Relaxed structures: GaSb/In0.625Al0.125Ga0.25As on GaSb(110)

Each layer is strained to the substrate's lattice, and an alloy is one quasirandom cell.

Bulk In0.625Al0.125Ga0.25As, strained in its (110) plane (2 Al, 16 As, 4 Ga and 10 In atoms), relaxed in r2SCAN+rVV10:
32
Lattice="8.6394 0 0 0 12.218 0 0 0 8.2267" pbc="T T T"
As 2.158 4.46 0.939
As 6.482 4.458 0.936
In 0.001 0.026 0.983
Ga 4.318 0.027 0.988
In 4.321 6.017 1.003
In 8.638 6.034 0.997
As 2.273 10.796 1.019
As 6.366 10.798 1.019
As 4.321 1.379 3.08
In 2.195 2.969 3.117
In 6.446 2.974 3.12
As 0 7.66 3.084
In 2.199 9.191 3.128
In 6.44 9.192 3.128
As 0 1.482 3.184
As 4.318 7.537 3.192
Ga 4.318 0.041 5.175
Al 0.002 0.057 5.177
As 2.266 4.573 5.226
As 6.371 4.571 5.235
Ga 4.32 6.041 5.181
In 8.637 6.04 5.172
As 2.156 10.913 5.156
As 6.484 10.915 5.157
As 8.638 1.656 7.089
As 4.32 7.587 7.102
As 4.323 1.551 7.194
Ga 2.192 3.005 7.161
Al 6.452 3.003 7.164
As 8.638 7.71 7.199
In 2.199 9.196 7.16
In 6.44 9.198 7.161

A superlattice of the two layers (4 Al, 32 As, 40 Ga, 20 In and 32 Sb atoms), relaxed in r2SCAN:
128
Lattice="8.6394 0 0 0 12.218 0 0 0 33.7322" pbc="T T T"
Ga 0.001 0.164 0.982
Ga 4.319 0.158 0.995
Sb 2.161 4.585 1.035
Sb 6.48 4.582 1.029
Ga 4.323 6.136 0.99
Ga 8.637 6.141 1.031
Sb 2.164 10.841 1.13
Sb 6.476 10.841 1.13
Sb 4.321 1.63 3.207
Sb 8.638 1.623 3.203
Ga 2.158 3.147 3.247
Ga 6.482 3.152 3.247
Sb 0.001 7.708 3.187
Sb 4.319 7.709 3.152
Ga 2.16 9.255 3.242
Ga 6.48 9.254 3.241
Ga 4.32 6.211 5.345
Ga 0 0.076 5.353
Ga 4.32 0.079 5.358
Sb 2.159 4.685 5.391
Sb 6.48 4.685 5.393
Ga 0 6.213 5.372
Sb 2.161 10.767 5.405
Sb 6.479 10.766 5.405
Sb 0 1.615 7.512
Sb 4.32 1.611 7.526
Ga 2.161 3.143 7.544
Ga 6.478 3.143 7.545
Sb 0 7.732 7.537
Sb 4.319 7.726 7.52
Ga 2.162 9.254 7.567
Ga 6.477 9.253 7.566
Ga 0 0.095 9.678
Ga 4.319 0.096 9.702
Sb 2.16 4.668 9.708
Sb 6.479 4.668 9.709
Ga 0 6.193 9.685
Ga 4.319 6.195 9.675
Sb 2.16 10.785 9.72
Sb 6.479 10.785 9.719
Sb 0 1.625 11.834
Sb -0.001 7.715 11.845
Sb 4.319 7.724 11.834
Sb 4.319 1.63 11.865
Ga 2.157 3.153 11.882
Ga 6.481 3.153 11.883
Ga 2.157 9.249 11.876
Ga 6.481 9.249 11.876
Ga 0 0.096 13.984
Ga 4.319 0.099 14.02
Ga 0 6.206 14.014
Ga 4.32 6.198 13.988
Sb 2.162 10.79 14.027
Sb 6.477 10.79 14.026
Sb 2.164 4.666 14.058
Sb 6.475 4.666 14.059
Sb 0 1.618 16.137
Sb 4.319 7.731 16.134
Sb 0 7.781 16.138
Sb 4.319 1.546 16.24
Ga 2.177 3.118 16.225
Ga 6.462 3.118 16.226
Ga 2.185 9.286 16.206
Ga 6.454 9.286 16.206
As 2.158 4.467 18.276
As 6.48 4.466 18.277
In -0.001 6.007 18.313
As 2.263 10.649 18.251
As 6.375 10.649 18.251
In 0 12.085 18.338
Ga 4.319 12.082 18.333
In 4.319 5.999 18.354
As 4.32 1.274 20.381
In 2.196 2.876 20.391
In 6.443 2.878 20.393
As -0.001 7.589 20.417
In 2.198 9.095 20.409
In 6.44 9.095 20.409
As 0 1.389 20.489
As 4.318 7.47 20.55
As 2.156 10.832 22.431
As 6.483 10.833 22.431
As 2.266 4.47 22.516
As 6.37 4.467 22.525
Ga 4.32 5.941 22.508
In 8.636 5.938 22.481
Al 0.002 12.194 22.489
Ga 4.318 12.181 22.484
As 8.636 1.565 24.405
As 4.32 7.497 24.421
In 2.196 9.106 24.436
In 6.443 9.108 24.436
As 4.324 1.465 24.501
Ga 2.191 2.916 24.459
Al 6.454 2.914 24.462
As 8.638 7.615 24.504
As 2.157 4.376 26.46
As 6.483 4.375 26.455
In 0 5.951 26.541
As 2.272 10.703 26.528
As 6.367 10.704 26.529
Ga 4.318 12.148 26.508
In 0.001 12.151 26.524
In 4.321 5.933 26.553
As 4.321 1.281 28.595
In 2.194 2.87 28.625
In 6.447 2.875 28.624
As 0 7.58 28.632
In 2.199 9.107 28.643
In 6.441 9.108 28.644
As 0 1.383 28.734
As 4.319 7.457 28.739
As 2.261 4.488 30.719
As 6.377 4.488 30.724
In 0 5.944 30.711
Ga 4.319 5.949 30.724
As 2.157 10.808 30.687
As 6.484 10.811 30.688
Al 0.004 12.168 30.727
Ga 4.318 12.163 30.688
As 4.323 1.526 32.648
As 0.001 1.557 32.647
Al 6.464 2.924 32.637
Ga 2.183 2.939 32.654
As 4.321 7.488 32.664
In 2.181 9.076 32.687
In 6.46 9.078 32.685
As 0 7.571 32.774
